Relaxed surfaces of Ca2NiWO6 (P21/c)

Miller indices refer to the conventional cell with roughly a = 5.4 Å, b = 5.5 Å, c = 9.4 Å, beta = 124.9°. A slab's termination, or an adsorbate's site, needn't be the most stable one. Unless it was free, the lattice is the bulk crystal's, which may come from another functional.

A (011) slab with O2H added as an adsorbate (16 Ca, 1 H, 8 Ni, 50 O and 8 W atoms, net moment 1 μB), relaxed in r2SCAN+U with the first 22 atoms held:
83
Lattice="10.7759 0 0 5.3371 9.4759 0 0 0 24.019" pbc="T T F"
Ni 2.8 4.848 6.723
Ni 5.616 9.469 6.841
O 1.492 1.405 6.958
O 6.073 7.728 7.119
O 7.132 0.891 7.18
Ca 5.578 2.659 7.196
O 3.812 6.306 7.194
O 11.352 7.575 7.203
O 3.369 3.228 7.451
O 6.171 4.924 7.464
O 11.902 4.97 7.5
O 8.516 3.14 7.645
O 9.209 5.955 7.56
O 4.147 0.655 7.74
Ca 10.707 3.096 7.69
Ca 8.282 7.989 7.721
Ca 13.414 8.154 7.847
O 9.692 0.656 7.919
W 5.4 6.305 8.324
W 2.734 1.62 8.434
W 10.783 6.36 8.386
W 8.063 1.613 8.578
O 6.525 2.481 9.248
O 2.15 0.035 9.335
Ca 8.062 4.688 9.325
O 12.07 2.56 9.365
O 6.931 6.725 9.419
O 4.374 7.589 9.502
O 9.792 7.608 9.531
Ca 13.338 4.627 9.607
O 10.37 4.84 9.648
O 4.796 5.02 9.617
O 12.336 6.715 9.612
O 7.676 0.041 9.669
O 3.798 2.209 9.898
Ca 5.373 0.235 10.015
Ca 10.649 0.217 10.01
O 9.222 2.195 10.073
Ni 5.377 3.285 10.699
Ni 8.086 7.992 10.692
Ni 10.793 3.236 10.843
Ni 13.476 7.953 10.82
O 6.98 4.322 11.45
Ca 5.467 6.218 11.468
O 12.352 4.322 11.601
Ca 10.824 6.277 11.558
O 5.788 1.675 11.893
O 8.53 6.471 11.891
O 9.161 9.257 11.935
O 11.3 1.504 11.969
Ca 2.846 1.879 12.014
O 6.352 8.34 12.009
O 11.713 8.406 11.991
O 14.611 9.236 12.071
Ca 8.119 1.809 12.198
O 4.117 3.96 12.158
O 14.007 6.475 12.174
O 9.658 4.005 12.333
W 8.13 4.869 12.974
W 0.103 0.076 13.101
W 13.421 4.871 13.08
W 5.389 0.175 13.175
O 6.478 5.877 13.615
Ca 8.179 7.798 13.74
O 12.011 5.848 13.771
Ca 13.196 7.96 13.791
O 2.09 3.263 13.949
Ca 5.421 3.43 13.902
O 7.606 3.364 13.892
O 6.99 0.558 13.975
O 4.242 1.507 14.048
O 9.876 1.589 14.097
O 1.627 0.274 14.185
O 10.23 8.381 14.338
O 9.02 5.615 14.383
O 15.422 8.331 14.414
Ca 10.675 3.898 14.504
O 3.883 5.174 14.556
Ni 5.118 6.56 14.684
H 9.307 1.275 14.809
Ni 2.592 1.726 15.049
O 1.579 2.094 16.635
O 11.356 2.946 16.552

A (011) slab with OH added as an adsorbate (16 Ca, 1 H, 8 Ni, 49 O and 8 W atoms, net moment 1 μB), relaxed in r2SCAN+U with the first 22 atoms held:
82
Lattice="10.7759 0 0 5.3371 9.4759 0 0 0 24.019" pbc="T T F"
Ni 2.8 4.848 6.723
Ni 5.616 9.469 6.841
O 1.492 1.405 6.958
O 6.073 7.728 7.119
O 7.132 0.891 7.18
Ca 5.578 2.659 7.196
O 3.812 6.306 7.194
O 11.352 7.575 7.203
O 3.369 3.228 7.451
O 6.171 4.924 7.464
O 11.902 4.97 7.5
O 8.516 3.14 7.645
O 9.209 5.955 7.56
O 4.147 0.655 7.74
Ca 10.707 3.096 7.69
Ca 8.282 7.989 7.721
Ca 13.414 8.154 7.847
O 9.692 0.656 7.919
W 5.4 6.305 8.324
W 2.734 1.62 8.434
W 10.783 6.36 8.386
W 8.063 1.613 8.578
O 2.142 0.045 9.316
O 6.566 2.495 9.307
O 12.136 2.61 9.439
O 6.941 6.718 9.405
O 4.379 7.607 9.482
O 9.786 7.589 9.529
Ca 8.068 4.684 9.553
O 4.791 5.043 9.632
O 10.412 4.877 9.676
O 12.373 6.788 9.651
O 12.978 9.446 9.685
O 3.865 2.133 9.858
Ca 13.331 4.694 9.943
Ca 5.339 0.22 9.97
Ca 10.68 0.21 10.012
O 9.259 2.118 9.997
Ni 5.272 3.302 10.686
Ni 8.016 7.99 10.651
Ni 10.71 3.242 10.822
Ni 13.43 7.942 10.812
Ca 5.425 6.41 11.507
O 6.588 4.421 11.729
Ca 10.647 6.368 11.704
Ca 2.737 1.714 11.817
O 13.907 6.33 11.803
O 8.356 6.419 11.838
O 5.748 1.638 11.888
O 11.679 8.423 11.904
O 6.391 8.506 11.867
O 9.146 9.194 11.862
O 14.545 9.185 11.86
O 11.214 1.607 12.01
O 3.723 3.805 11.988
O 9.171 3.77 11.99
O 11.932 4.444 12.007
Ca 8.039 1.731 12.185
W 5.395 0.04 13.115
W 10.665 0.07 13.111
W 8.016 4.893 13.084
W 13.393 4.993 13.17
Ca 5.378 3.267 13.582
Ca 8.016 7.951 13.602
Ca 10.581 3.352 13.783
O 6.889 0.513 14.033
O 9.641 1.245 14.044
O 4.167 1.409 13.965
O 7.563 3.398 14.026
O 9.522 5.372 13.98
O 6.789 6.043 14.025
O 12.473 6.276 14.007
O 4.745 7.993 13.998
O 4.159 5.073 14.227
O 10.131 8.262 14.24
O 1.445 0.307 14.256
O 2.021 3.453 14.271
Ni 2.533 1.733 14.759
Ca 13.378 8.19 14.787
Ni 5.189 6.46 15.062
O 14.711 7.141 16.368
H 14.446 6.524 17.053

A (011) slab with OH added as an adsorbate (16 Ca, 1 H, 8 Ni, 49 O and 8 W atoms, net moment 1 μB), relaxed in r2SCAN+U with the first 22 atoms held:
82
Lattice="10.7759 0 0 5.3371 9.4759 0 0 0 24.019" pbc="T T F"
Ni 2.8 4.848 6.723
Ni 5.616 9.469 6.841
O 1.492 1.405 6.958
O 6.073 7.728 7.119
O 7.132 0.891 7.18
Ca 5.578 2.659 7.196
O 3.812 6.306 7.194
O 11.352 7.575 7.203
O 3.369 3.228 7.451
O 6.171 4.924 7.464
O 11.902 4.97 7.5
O 8.516 3.14 7.645
O 9.209 5.955 7.56
O 4.147 0.655 7.74
Ca 10.707 3.096 7.69
Ca 8.282 7.989 7.721
Ca 13.414 8.154 7.847
O 9.692 0.656 7.919
W 5.4 6.305 8.324
W 2.734 1.62 8.434
W 10.783 6.36 8.386
W 8.063 1.613 8.578
O 2.141 0.046 9.31
O 6.551 2.508 9.26
O 12.108 2.614 9.351
Ca 7.998 4.672 9.388
O 6.926 6.742 9.407
O 4.343 7.572 9.503
O 9.784 7.576 9.536
O 4.808 5.039 9.637
O 12.297 6.691 9.631
O 7.681 0.059 9.674
Ca 13.354 4.626 9.694
O 10.31 4.757 9.677
O 3.834 2.162 9.874
Ca 5.362 0.23 10.008
Ca 10.658 0.19 10.034
O 9.253 2.255 10.082
Ni 5.319 3.285 10.673
Ni 8.024 8.045 10.692
Ni 10.728 3.245 10.829
Ni 13.432 7.962 10.873
O 6.785 4.363 11.549
Ca 5.451 6.404 11.499
O 12.141 4.302 11.602
Ca 10.713 6.28 11.601
O 11.255 1.625 11.758
O 5.808 1.669 11.885
Ca 2.726 1.773 11.894
O 8.403 6.495 11.88
O 6.374 8.543 11.883
O 9.183 9.258 11.892
O 3.866 3.843 12.01
O 11.698 8.367 11.984
O 14.571 9.301 11.985
O 13.934 6.433 12.214
Ca 8.121 1.86 12.261
O 9.489 4.042 12.27
W 7.979 4.963 13.043
W 5.417 0.121 13.14
W 10.692 0.191 13.149
W 13.355 4.84 13.075
Ca 5.412 3.384 13.637
O 6.405 5.938 13.711
Ca 8.049 7.897 13.69
O 11.943 5.788 13.797
O 6.987 0.511 13.964
O 4.291 1.506 14.035
O 9.912 1.576 13.995
O 1.902 3.224 13.994
O 7.592 3.409 13.952
O 1.584 0.34 14.146
Ca 13.15 7.878 14.161
O 4.748 8.219 14.155
Ca 10.497 3.822 14.291
O 10.169 8.369 14.306
O 3.863 4.904 14.428
O 9.008 5.659 14.367
Ni 2.627 1.715 14.794
Ni 4.902 6.465 14.91
O 14.234 7.034 16.06
H 13.848 6.271 16.496

A (011) slab with OH added as an adsorbate (16 Ca, 1 H, 8 Ni, 49 O and 8 W atoms, net moment 1 μB), relaxed in r2SCAN+U with the first 22 atoms held:
82
Lattice="10.7759 0 0 5.3371 9.4759 0 0 0 24.019" pbc="T T F"
Ni 2.8 4.848 6.723
Ni 5.616 9.469 6.841
O 1.492 1.405 6.958
O 6.073 7.728 7.119
O 7.132 0.891 7.18
Ca 5.578 2.659 7.196
O 3.812 6.306 7.194
O 11.352 7.575 7.203
O 3.369 3.228 7.451
O 6.171 4.924 7.464
O 11.902 4.97 7.5
O 8.516 3.14 7.645
O 9.209 5.955 7.56
O 4.147 0.655 7.74
Ca 10.707 3.096 7.69
Ca 8.282 7.989 7.721
Ca 13.414 8.154 7.847
O 9.692 0.656 7.919
W 5.4 6.305 8.324
W 2.734 1.62 8.434
W 10.783 6.36 8.386
W 8.063 1.613 8.578
O 2.142 0.047 9.31
O 6.551 2.507 9.262
O 12.109 2.614 9.35
Ca 8 4.673 9.387
O 6.926 6.741 9.406
O 4.343 7.572 9.502
O 9.784 7.576 9.536
O 4.808 5.038 9.637
O 12.297 6.693 9.63
O 7.681 0.06 9.674
Ca 13.355 4.628 9.69
O 10.313 4.759 9.677
O 3.834 2.162 9.874
Ca 5.361 0.229 10.009
Ca 10.659 0.189 10.033
O 9.253 2.256 10.081
Ni 5.322 3.285 10.675
Ni 8.025 8.045 10.694
Ni 10.731 3.246 10.829
Ni 13.432 7.963 10.874
O 6.79 4.362 11.549
Ca 5.45 6.401 11.501
O 12.146 4.302 11.6
Ca 10.715 6.279 11.602
O 11.26 1.622 11.754
O 5.806 1.669 11.89
Ca 2.729 1.773 11.892
O 8.405 6.494 11.883
O 6.375 8.541 11.881
O 9.184 9.258 11.894
O 3.873 3.843 12.015
O 11.701 8.366 11.985
O 14.572 9.303 11.98
O 13.935 6.432 12.211
Ca 8.121 1.859 12.262
O 9.492 4.042 12.273
W 7.98 4.961 13.043
W 5.418 0.119 13.143
W 10.695 0.191 13.144
W 13.359 4.839 13.075
Ca 5.413 3.384 13.65
O 6.403 5.934 13.711
Ca 8.051 7.894 13.693
O 11.945 5.785 13.796
O 6.989 0.51 13.966
O 4.294 1.505 14.044
O 9.915 1.575 13.991
O 1.904 3.222 13.991
O 7.594 3.406 13.954
O 1.584 0.336 14.149
O 4.747 8.216 14.144
Ca 13.153 7.878 14.159
Ca 10.5 3.822 14.295
O 10.169 8.367 14.308
O 3.861 4.91 14.433
O 9.005 5.658 14.371
Ni 2.626 1.712 14.795
Ni 4.905 6.468 14.911
O 14.253 7.063 16.067
H 13.872 6.327 16.553

A (011) slab with O added as an adsorbate (16 Ca, 8 Ni, 49 O and 8 W atoms, net moment 2 μB), relaxed in r2SCAN+U with the first 22 atoms held:
81
Lattice="10.7759 0 0 5.3371 9.4759 0 0 0 24.019" pbc="T T F"
Ni 2.8 4.848 6.723
Ni 5.616 9.469 6.841
O 1.492 1.405 6.958
O 6.073 7.728 7.119
O 7.132 0.891 7.18
Ca 5.578 2.659 7.196
O 3.812 6.306 7.194
O 11.352 7.575 7.203
O 3.369 3.228 7.451
O 6.171 4.924 7.464
O 11.902 4.97 7.5
O 8.516 3.14 7.645
O 9.209 5.955 7.56
O 4.147 0.655 7.74
Ca 10.707 3.096 7.69
Ca 8.282 7.989 7.721
Ca 13.414 8.154 7.847
O 9.692 0.656 7.919
W 5.4 6.305 8.324
W 2.734 1.62 8.434
W 10.783 6.36 8.386
W 8.063 1.613 8.578
O 6.527 2.495 9.241
O 2.157 0.062 9.329
O 12.133 2.6 9.377
Ca 8.05 4.685 9.353
O 6.923 6.736 9.393
O 4.346 7.525 9.517
O 9.77 7.591 9.535
O 10.351 4.831 9.635
O 12.311 6.712 9.634
O 7.663 0.031 9.66
Ca 13.335 4.644 9.692
O 4.819 4.984 9.654
O 3.881 2.223 9.884
Ca 5.37 0.213 9.972
Ca 10.646 0.165 10.068
O 9.206 2.191 10.057
Ni 5.331 3.271 10.674
Ni 8.001 8.013 10.689
Ni 10.748 3.228 10.843
Ni 13.419 7.96 10.872
O 6.757 4.277 11.441
Ca 5.429 6.346 11.52
Ca 10.721 6.259 11.559
O 12.223 4.349 11.653
O 11.302 1.505 11.846
O 5.776 1.723 11.818
O 8.363 6.404 11.849
Ca 2.749 1.84 11.903
O 6.37 8.422 11.904
O 9.145 9.263 11.871
O 3.95 3.893 12.049
O 11.661 8.377 11.966
O 14.55 9.269 12.044
Ca 8.095 1.823 12.2
O 13.959 6.477 12.248
O 9.493 4.006 12.267
W 5.331 0.084 13.134
W 8.004 4.914 13.066
W 13.368 4.887 13.097
W 10.725 0.206 13.157
Ca 5.393 3.364 13.712
O 6.403 5.827 13.695
Ca 7.945 7.863 13.661
O 11.973 5.823 13.837
O 6.9 0.537 13.929
O 7.581 3.343 13.9
O 4.246 1.483 14.001
O 1.923 3.217 13.979
O 9.903 1.537 14.051
Ca 13.234 7.964 14.061
O 1.584 0.297 14.218
O 4.827 8.168 14.165
Ca 10.545 3.767 14.285
O 10.098 8.321 14.266
O 9.008 5.599 14.379
O 3.867 4.888 14.482
Ni 2.599 1.708 14.813
Ni 4.91 6.439 14.919
O 14.353 7.174 16.021

A (011) slab with O added as an adsorbate (16 Ca, 8 Ni, 49 O and 8 W atoms, net moment 2 μB), relaxed in r2SCAN+U with the first 22 atoms held:
81
Lattice="10.7759 0 0 5.3371 9.4759 0 0 0 24.019" pbc="T T F"
Ni 2.8 4.848 6.723
Ni 5.616 9.469 6.841
O 1.492 1.405 6.958
O 6.073 7.728 7.119
O 7.132 0.891 7.18
Ca 5.578 2.659 7.196
O 3.812 6.306 7.194
O 11.352 7.575 7.203
O 3.369 3.228 7.451
O 6.171 4.924 7.464
O 11.902 4.97 7.5
O 8.516 3.14 7.645
O 9.209 5.955 7.56
O 4.147 0.655 7.74
Ca 10.707 3.096 7.69
Ca 8.282 7.989 7.721
Ca 13.414 8.154 7.847
O 9.692 0.656 7.919
W 5.4 6.305 8.324
W 2.734 1.62 8.434
W 10.783 6.36 8.386
W 8.063 1.613 8.578
O 2.151 0.054 9.331
O 6.569 2.535 9.29
O 12.144 2.625 9.439
Ca 8.039 4.692 9.389
O 6.937 6.734 9.39
O 4.372 7.604 9.49
O 9.776 7.6 9.526
O 12.305 6.723 9.618
O 7.656 0.045 9.672
O 10.347 4.851 9.674
O 4.801 5.048 9.654
Ca 5.385 0.215 9.938
O 3.88 2.127 9.857
Ca 13.335 4.689 9.869
Ca 10.682 0.201 10.003
O 9.276 2.129 10.024
Ni 5.287 3.285 10.699
Ni 8.033 7.973 10.652
Ni 10.711 3.252 10.841
Ni 13.481 7.933 10.822
Ca 5.477 6.428 11.579
Ca 10.622 6.391 11.557
O 6.62 4.356 11.732
Ca 2.859 1.6 11.831
O 8.346 6.374 11.794
O 5.775 1.596 11.887
O 13.923 6.238 11.885
O 6.483 8.542 11.879
O 9.264 9.07 11.882
O 14.664 9.251 11.942
O 11.338 1.616 12.038
O 11.92 4.476 12.029
O 11.798 8.356 11.952
O 3.761 3.686 12.07
O 9.241 3.737 12.134
Ca 8.079 1.73 12.176
W 10.779 0.153 13.106
W 7.992 4.869 13.06
W 13.413 4.944 13.107
W 10.825 9.462 13.116
Ca 5.385 3.146 13.664
Ca 8.186 7.856 13.669
O 4.6 7.857 13.764
O 6.699 6.118 13.892
O 6.981 0.557 14
O 4.169 1.271 13.963
Ca 10.624 3.524 13.951
O 9.412 5.498 14.032
O 9.836 1.318 14.12
O 7.533 3.461 14.115
O 4.35 5.103 14.159
O 12.568 6.056 14.228
O 2.125 3.344 14.258
O 10.342 8.217 14.307
O 1.477 0.092 14.36
Ni 2.521 1.609 14.764
Ca 13.295 8.105 14.759
Ni 5.119 6.541 14.868
O 4.223 7.199 16.105

A (011) slab with O2H added as an adsorbate (16 Ca, 1 H, 8 Ni, 50 O and 8 W atoms, net moment 1 μB), relaxed in r2SCAN+U with the first 22 atoms held:
83
Lattice="10.7759 0 0 5.3371 9.4759 0 0 0 24.019" pbc="T T F"
Ni 2.8 4.848 6.723
Ni 5.616 9.469 6.841
O 1.492 1.405 6.958
O 6.073 7.728 7.119
O 7.132 0.891 7.18
Ca 5.578 2.659 7.196
O 3.812 6.306 7.194
O 11.352 7.575 7.203
O 3.369 3.228 7.451
O 6.171 4.924 7.464
O 11.902 4.97 7.5
O 8.516 3.14 7.645
O 9.209 5.955 7.56
O 4.147 0.655 7.74
Ca 10.707 3.096 7.69
Ca 8.282 7.989 7.721
Ca 13.414 8.154 7.847
O 9.692 0.656 7.919
W 5.4 6.305 8.324
W 2.734 1.62 8.434
W 10.783 6.36 8.386
W 8.063 1.613 8.578
O 2.157 0.05 9.339
O 6.561 2.521 9.285
Ca 8.07 4.724 9.282
O 12.137 2.628 9.409
O 6.924 6.753 9.373
O 4.36 7.595 9.503
O 9.789 7.623 9.513
O 12.32 6.727 9.634
O 7.65 0.073 9.721
O 10.382 4.845 9.672
O 4.806 5.045 9.669
Ca 5.353 0.219 9.934
O 3.839 2.131 9.878
O 9.293 2.152 9.996
Ca 13.316 4.653 9.952
Ca 10.704 0.194 10.069
Ni 5.261 3.261 10.68
Ni 8.026 7.995 10.68
Ni 13.489 7.936 10.818
Ni 10.767 3.212 10.879
O 8.457 6.168 11.396
Ca 5.408 6.404 11.53
Ca 10.775 6.416 11.571
O 6.723 4.124 11.729
O 5.666 1.582 11.822
Ca 2.868 1.638 11.94
Ca 8.009 1.641 11.916
O 6.426 8.434 11.879
O 11.368 1.532 11.969
O 12.003 4.465 12.037
O 9.242 9.005 12.018
O 3.815 3.774 12.083
O 13.943 6.385 12.1
O 11.825 8.383 12.065
O 14.632 9.216 12.067
O 9.257 3.559 12.238
W 8.124 4.974 12.748
W 0.068 0.109 13.199
W 5.429 0.095 13.189
W 13.474 4.932 13.272
O 6.784 6.083 13.497
Ca 5.525 3.283 13.65
O 9.514 5.705 13.728
O 7.004 0.716 13.887
Ca 13.375 8.093 13.853
O 4.265 1.463 14.013
Ca 10.606 3.593 14.034
Ca 8.255 7.776 14.083
O 1.721 0.22 14.215
O 10.024 1.358 14.192
O 12.457 6.046 14.243
O 4.847 8.043 14.202
O 2.094 3.37 14.319
O 4.276 5.124 14.324
O 7.719 3.756 14.392
O 10.366 8.412 14.485
Ni 2.625 1.696 14.87
Ni 5.526 6.436 14.956
H 7.551 4.329 15.165
O 6.919 7.017 16.086
O 6.661 5.678 16.278

A (011) slab (16 Ca, 8 Ni, 48 O and 8 W atoms), relaxed in r2SCAN+U with the first 22 atoms held:
80
Lattice="10.7759 0 0 5.3371 9.4759 0 0 0 24.019" pbc="T T F"
Ni 2.8 4.848 6.723
Ni 5.616 9.469 6.841
O 1.492 1.405 6.958
O 6.073 7.728 7.119
O 7.132 0.891 7.18
Ca 5.578 2.659 7.196
O 3.812 6.306 7.194
O 11.352 7.575 7.203
O 3.369 3.228 7.451
O 6.171 4.924 7.464
O 11.902 4.97 7.5
O 8.516 3.14 7.645
O 9.209 5.955 7.56
O 4.147 0.655 7.74
Ca 10.707 3.096 7.69
Ca 8.282 7.989 7.721
Ca 13.414 8.154 7.847
O 9.692 0.656 7.919
W 5.4 6.305 8.324
W 2.734 1.62 8.434
W 10.783 6.36 8.386
W 8.063 1.613 8.578
O 6.528 2.487 9.248
O 2.15 0.046 9.329
Ca 8.063 4.691 9.328
O 12.095 2.583 9.367
O 6.927 6.733 9.414
O 4.363 7.585 9.512
O 9.791 7.602 9.531
Ca 13.332 4.631 9.625
O 10.376 4.833 9.645
O 4.795 5.032 9.63
O 12.335 6.708 9.626
O 7.662 0.037 9.672
O 3.824 2.21 9.877
Ca 5.366 0.237 9.983
Ca 10.669 0.19 10.069
O 9.216 2.186 10.076
Ni 5.364 3.295 10.691
Ni 8.027 8.03 10.71
Ni 10.793 3.21 10.84
Ni 13.466 7.951 10.821
O 6.941 4.319 11.453
Ca 5.488 6.315 11.461
Ca 10.791 6.268 11.545
O 12.334 4.295 11.654
O 11.362 1.473 11.901
O 5.781 1.671 11.884
Ca 2.824 1.873 11.905
O 8.495 6.468 11.858
O 9.16 9.272 11.904
O 6.355 8.396 12.02
O 11.703 8.379 11.999
O 14.567 9.249 12.118
Ca 8.094 1.814 12.2
O 4.063 3.922 12.164
O 14.007 6.46 12.203
O 9.629 4.017 12.282
W 8.094 4.892 12.951
W 5.375 0.145 13.143
W 13.424 4.886 13.097
W 10.756 0.2 13.208
O 6.463 5.846 13.611
Ca 8.083 7.827 13.682
Ca 5.451 3.41 13.842
O 12.01 5.85 13.79
Ca 13.21 7.992 13.811
O 7.641 3.364 13.883
O 6.949 0.552 13.968
O 4.255 1.534 14.03
O 9.99 1.582 14.07
O 2.014 3.278 14.08
O 1.571 0.198 14.336
Ca 10.58 3.847 14.333
O 9.025 5.614 14.349
O 10.144 8.406 14.328
O 15.417 8.254 14.413
O 3.89 5.103 14.572
Ni 5.103 6.514 14.688
Ni 2.581 1.657 14.807
